Relaxed structures from a DFT study of the ligand transfer F* + SiHCl(CH3)2 → Cl* + SiHF(CH3)2, which hands Cl to a top Hf atom (originally bonded to 5 F and 1 O) on amorphous HfO2 with 6.7 F per nm²

They can include metastable forms and reference structures, such as a clean host or a free molecule. Learned potentials proposed many of the starting structures, and made any amorphous part.

A slab (C2ClF8H13Hf28O55Si), relaxed in r2SCAN+rVV10 with the first 49 atoms held:
108
Lattice="11.0452 0 0 -0.3012 10.8186 0 0 0 30" pbc="T T F"
H 3.936 6.808 6
O 4.147 7.473 6.655
H 0.503 1.544 7.021
H 2.618 3.776 7.005
O 1.034 0.885 7.479
O 1.971 3.436 7.627
H 6.892 8.544 7.691
O 1.544 9.102 7.87
O 9.528 8.735 8.066
Hf 3.057 7.979 8.209
H 4.377 10.627 8.22
O 2.018 6.307 8.3
O 4.565 9.685 8.312
O 6.901 8.257 8.61
Hf -0.088 9.996 8.559
O 10.165 4.413 8.75
Hf 2.333 1.742 8.914
O 4.261 1.958 8.916
Hf 1.026 4.792 8.981
H 6.879 6.044 8.958
O 9.872 0.572 9.287
O 6.962 5.309 9.578
O 7.571 2.533 9.751
Hf 8.725 8.243 9.782
O 1.72 0.124 9.932
Hf 5.617 9.168 10.042
O 1.548 3.061 10.13
Hf 8.717 4.309 10.109
O 3.958 7.954 10.117
Hf 5.618 2.347 10.356
O 9.403 6.454 10.389
O 10.53 9.066 10.431
O 5.564 0.263 10.567
Hf 8.797 1.012 10.78
O 7.66 9.826 10.836
O 0.983 5.385 10.872
O 5.046 4.194 10.951
O 6.887 7.56 10.973
O 9.74 2.813 11.216
Hf 6.206 5.764 11.69
O 1.466 8.172 11.661
Hf 0.733 10.249 11.7
Hf -0.152 6.857 11.828
Hf 0.517 3.438 11.92
O 7.726 4.499 11.956
O 4.279 2.079 12.061
O 6.846 1.814 12.203
Hf 3.387 7.977 12.179
O 5.192 9.052 12.168
O 9.94 0.181 12.266
O 0.975 1.488 12.342
O 4.183 6.145 12.363
O 10.289 5.047 12.601
O 2.764 10.181 12.577
Hf 5.183 0.326 12.652
Hf 4.037 3.958 12.817
O 9.396 8.117 12.822
Hf 7.382 8.715 12.761
O 2.054 4.102 13.186
O 6.856 6.84 13.392
Hf 7.39 3.185 13.608
O 6.702 10.46 13.575
O 5.777 4.402 13.661
O 0.403 9.88 13.726
O 0.398 6.85 13.933
Hf 10.725 1.055 13.982
O -0.04 3.143 14.191
O 2.969 8.08 14.237
O 8.798 1.783 14.328
O 4.412 0.144 14.527
O 3.792 2.74 14.553
Hf 10.298 5.124 14.585
Hf 2.22 10.102 14.732
O 8.315 4.726 14.753
Hf 10.11 8.601 14.768
O 7.867 8.64 14.942
O 1.539 1.161 15.002
O 6.411 1.935 15.005
Hf 1.904 3.286 15.119
Hf 7.486 6.589 15.245
Hf 7.791 0.284 15.253
O 9.516 10.509 15.343
O 3.306 5.161 15.392
Hf 1.902 6.85 15.404
O 9.485 6.801 15.627
O 0.842 5.012 15.839
F 5.473 7.107 15.78
Hf 4.629 1.591 15.917
O 0.941 8.6 15.872
F 3.334 0.002 16.637
F 6.229 0.112 16.643
H 10.937 2.444 16.603
F 5.181 3.498 16.825
Hf 4.627 5.485 16.787
F 2.825 2.615 16.883
F 6.771 5.531 16.913
F 3.166 7.051 17.059
H 0.018 10.413 17.601
Cl 8.565 1.475 17.791
Si 10.638 1.917 17.957
C 0.504 0.369 18.346
H 1.577 0.576 18.339
F 4.201 5.278 18.627
H 10.2 4.147 18.901
C 10.794 3.28 19.192
H 0.797 3.588 19.246
H -0.078 10.809 19.331
H 10.48 2.96 20.187

A slab (C2ClF8H13Hf28O55Si), relaxed in r2SCAN+rVV10 with the first 49 atoms held:
108
Lattice="11.0452 0 0 -0.3012 10.8186 0 0 0 30" pbc="T T F"
H 3.936 6.808 6
O 4.147 7.473 6.655
H 0.503 1.544 7.021
H 2.618 3.776 7.005
O 1.034 0.885 7.479
O 1.971 3.436 7.627
H 6.892 8.544 7.691
O 1.544 9.102 7.87
O 9.528 8.735 8.066
Hf 3.057 7.979 8.209
H 4.377 10.627 8.22
O 2.018 6.307 8.3
O 4.565 9.685 8.312
O 6.901 8.257 8.61
Hf -0.088 9.996 8.559
O 10.165 4.413 8.75
Hf 2.333 1.742 8.914
O 4.261 1.958 8.916
Hf 1.026 4.792 8.981
H 6.879 6.044 8.958
O 9.872 0.572 9.287
O 6.962 5.309 9.578
O 7.571 2.533 9.751
Hf 8.725 8.243 9.782
O 1.72 0.124 9.932
Hf 5.617 9.168 10.042
O 1.548 3.061 10.13
Hf 8.717 4.309 10.109
O 3.958 7.954 10.117
Hf 5.618 2.347 10.356
O 9.403 6.454 10.389
O 10.53 9.066 10.431
O 5.564 0.263 10.567
Hf 8.797 1.012 10.78
O 7.66 9.826 10.836
O 0.983 5.385 10.872
O 5.046 4.194 10.951
O 6.887 7.56 10.973
O 9.74 2.813 11.216
Hf 6.206 5.764 11.69
O 1.466 8.172 11.661
Hf 0.733 10.249 11.7
Hf -0.152 6.857 11.828
Hf 0.517 3.438 11.92
O 7.726 4.499 11.956
O 4.279 2.079 12.061
O 6.846 1.814 12.203
Hf 3.387 7.977 12.179
O 5.192 9.052 12.168
O 9.964 0.179 12.249
O 0.984 1.5 12.357
O 4.18 6.146 12.36
O 10.299 5.041 12.614
O 2.767 10.185 12.581
Hf 5.18 0.325 12.651
Hf 4.036 3.958 12.816
O 9.4 8.117 12.818
Hf 7.381 8.713 12.761
O 2.049 4.098 13.192
O 6.858 6.839 13.39
Hf 7.392 3.191 13.6
O 6.699 10.458 13.57
O 5.775 4.407 13.653
O 0.413 9.887 13.73
O 0.402 6.853 13.936
Hf 10.734 1.058 13.987
O 2.973 8.086 14.239
O 8.797 1.775 14.268
O -0.042 3.138 14.256
O 4.421 0.148 14.532
O 3.799 2.738 14.547
Hf 10.305 5.121 14.601
Hf 2.227 10.106 14.739
O 8.317 4.728 14.753
Hf 10.118 8.6 14.762
O 7.872 8.637 14.937
O 1.527 1.17 15.037
O 6.42 1.944 15.004
Hf 1.919 3.295 15.129
Hf 7.795 0.3 15.235
Hf 7.493 6.591 15.245
O 9.513 10.508 15.333
O 3.314 5.165 15.39
Hf 1.907 6.853 15.409
O 9.491 6.806 15.632
O 0.855 5.018 15.85
F 5.479 7.111 15.773
Hf 4.636 1.597 15.922
O 0.947 8.606 15.873
F 3.345 0.003 16.638
F 6.263 0.125 16.655
F 5.205 3.511 16.813
Hf 4.639 5.491 16.787
F 2.862 2.622 16.877
F 6.781 5.549 16.92
F 3.175 7.057 17.058
H 0.584 0.091 17.367
Cl 8.74 1.851 17.486
H 8.698 9.209 17.594
C 0.418 0.408 18.397
H 0.888 1.384 18.531
F 4.238 5.3 18.632
C 8.474 9.652 18.567
H 7.393 9.768 18.659
Si 9.665 0.447 18.792
H 0.629 10.514 19.048
H 8.81 8.946 19.331
H 9.378 1.018 20.127

A slab (C2ClF8H13Hf28O55Si), relaxed in r2SCAN+rVV10 with the first 49 atoms held:
108
Lattice="11.0452 0 0 -0.3012 10.8186 0 0 0 30" pbc="T T F"
H 3.936 6.808 6
O 4.147 7.473 6.655
H 0.503 1.544 7.021
H 2.618 3.776 7.005
O 1.034 0.885 7.479
O 1.971 3.436 7.627
H 6.892 8.544 7.691
O 1.544 9.102 7.87
O 9.528 8.735 8.066
Hf 3.057 7.979 8.209
H 4.377 10.627 8.22
O 2.018 6.307 8.3
O 4.565 9.685 8.312
O 6.901 8.257 8.61
Hf -0.088 9.996 8.559
O 10.165 4.413 8.75
Hf 2.333 1.742 8.914
O 4.261 1.958 8.916
Hf 1.026 4.792 8.981
H 6.879 6.044 8.958
O 9.872 0.572 9.287
O 6.962 5.309 9.578
O 7.571 2.533 9.751
Hf 8.725 8.243 9.782
O 1.72 0.124 9.932
Hf 5.617 9.168 10.042
O 1.548 3.061 10.13
Hf 8.717 4.309 10.109
O 3.958 7.954 10.117
Hf 5.618 2.347 10.356
O 9.403 6.454 10.389
O 10.53 9.066 10.431
O 5.564 0.263 10.567
Hf 8.797 1.012 10.78
O 7.66 9.826 10.836
O 0.983 5.385 10.872
O 5.046 4.194 10.951
O 6.887 7.56 10.973
O 9.74 2.813 11.216
Hf 6.206 5.764 11.69
O 1.466 8.172 11.661
Hf 0.733 10.249 11.7
Hf -0.152 6.857 11.828
Hf 0.517 3.438 11.92
O 7.726 4.499 11.956
O 4.279 2.079 12.061
O 6.846 1.814 12.203
Hf 3.387 7.977 12.179
O 5.192 9.052 12.168
O 9.953 0.185 12.265
O 0.984 1.502 12.347
O 4.185 6.147 12.361
O 10.292 5.047 12.61
O 2.787 10.202 12.585
Hf 5.147 0.307 12.658
Hf 7.389 8.711 12.733
Hf 4.029 3.965 12.799
O 9.415 8.122 12.8
O 2.044 4.12 13.177
O 6.864 6.838 13.387
O 6.682 10.443 13.514
Hf 7.375 3.159 13.63
O 5.767 4.374 13.66
O 0.432 9.905 13.723
O 0.398 6.864 13.929
Hf 10.747 1.079 13.99
O -0.042 3.161 14.241
O 2.966 8.106 14.233
O 8.816 1.799 14.324
O 3.776 2.769 14.536
O 4.448 0.151 14.584
Hf 10.284 5.134 14.591
O 8.295 4.744 14.762
Hf 10.14 8.618 14.75
Hf 2.229 10.129 14.764
O 7.906 8.678 14.885
O 1.538 1.209 15.024
O 6.432 1.837 15.128
Hf 1.9 3.339 15.118
Hf 7.86 0.183 15.178
Hf 7.506 6.624 15.241
O 9.574 10.522 15.341
O 3.29 5.231 15.362
Hf 1.888 6.876 15.396
O 9.493 6.828 15.62
F 5.478 7.181 15.708
O 0.829 5.041 15.846
Hf 4.585 1.674 15.934
O 0.95 8.632 15.866
F 3.297 0.046 16.638
F 5.226 3.672 16.634
Hf 4.625 5.6 16.741
F 2.841 2.735 16.871
F 6.744 10.613 16.905
F 6.782 5.682 16.954
F 3.158 7.115 17.052
H 7.659 2.455 17.595
Cl 5.156 1.407 18.613
F 4.29 5.344 18.599
Si 7.128 2.154 18.945
H 7.76 10.715 19.183
H 6.262 4.395 19.498
C 8.057 0.8 19.791
H 9.091 1.112 19.962
C 6.934 3.678 19.97
H 7.91 4.153 20.107
H 7.611 0.57 20.761
H 6.532 3.434 20.955
